Relaxed point defects in Sc2ZnSe4 (Pnma)

Each is one defect in a periodic cell, named by the atoms that it adds and removes. Nearby atoms may have rearranged, and its site needn't be the most stable one. Unless it was free, the lattice is the bulk crystal's, which may come from another functional.

One Se vacancy (Sc24Se47Zn12), relaxed in r2SCAN+rVV10:
83
Lattice="0 7.7192 -6.3704 13.362 7.7192 -12.7408 0 7.7192 -25.4817" pbc="T T T"
Sc 10.125 21.257 -41.449
Se 11.081 19.307 -39.752
Sc 13.354 15.459 -38.215
Sc 13.25 19.363 -38.22
Se 12.181 17.391 -36.808
Se 8.911 19.291 -36.549
Zn 12.142 17.351 -34.421
Se 7.853 13.525 -33.639
Se 4.405 15.438 -33.522
Se 7.715 17.372 -33.449
Se 11.117 15.418 -33.343
Sc 9.918 17.375 -31.901
Sc 3.452 13.508 -31.819
Zn 7.867 13.505 -31.253
Se 12.183 17.406 -30.459
Se 2.255 15.473 -30.315
Se 5.622 13.523 -30.236
Se 12.384 13.5 -30.196
Se 8.944 15.445 -30.201
Zn 1.193 13.533 -29.233
Sc 10.169 13.5 -28.736
Sc 6.715 15.454 -28.696
Sc 6.656 11.594 -28.632
Zn 12.164 17.382 -28.075
Se 7.874 13.53 -27.274
Se 4.386 11.586 -27.087
Se 1.06 9.71 -26.991
Se 11.098 11.584 -27.005
Se 11.09 15.451 -27.015
Se 1.196 13.498 -26.838
Zn 5.477 9.639 -26.074
Sc 3.443 13.589 -25.409
Zn 7.868 13.514 -24.889
Se 5.619 13.509 -23.865
Se 12.317 13.52 -23.931
Se 8.93 11.581 -23.821
Se 8.929 15.449 -23.819
Se 5.435 9.673 -23.685
Zn 1.576 12.845 -23.167
Sc 10.145 13.517 -22.351
Sc 6.68 11.586 -22.297
Sc 3.246 9.548 -22.15
Se 7.872 13.515 -20.9
Se 4.391 11.585 -20.809
Se 4.461 7.71 -20.742
Se 1.039 9.634 -20.696
Se 7.729 9.663 -20.719
Se 11.103 11.598 -20.627
Zn 5.497 9.696 -19.704
Sc 9.922 9.659 -19.143
Sc 13.356 11.584 -19.104
Sc 0.019 7.706 -19.02
Zn 7.867 13.511 -18.513
Se 12.203 9.622 -17.721
Se 2.255 11.58 -17.596
Se 2.253 7.671 -17.535
Se 12.318 13.524 -17.513
Se 8.938 11.586 -17.439
Se 5.498 9.658 -17.327
Sc 6.679 7.732 -15.914
Sc 3.206 9.616 -15.918
Sc 6.662 11.6 -15.93
Zn 12.196 9.663 -15.329
Se 4.431 7.728 -14.397
Se 1.203 5.762 -14.277
Se 11.112 7.733 -14.265
Se 1.047 9.677 -14.327
Se 7.721 9.671 -14.341
Zn 5.472 9.67 -13.331
Sc 0.03 3.897 -12.78
Sc 0.023 7.683 -12.826
Sc 9.89 9.65 -12.772
Sc 3.396 5.798 -12.728
Se 5.618 5.799 -11.156
Se 2.239 7.735 -11.235
Se 8.926 7.738 -11.076
Se 5.474 9.675 -10.941
Zn 1.189 5.795 -10.16
Sc 6.657 7.726 -9.565
Se 4.404 3.868 -8.042
Se 1.175 5.809 -7.767
Se 2.249 3.882 -4.832
Sc 3.203 1.942 -3.137
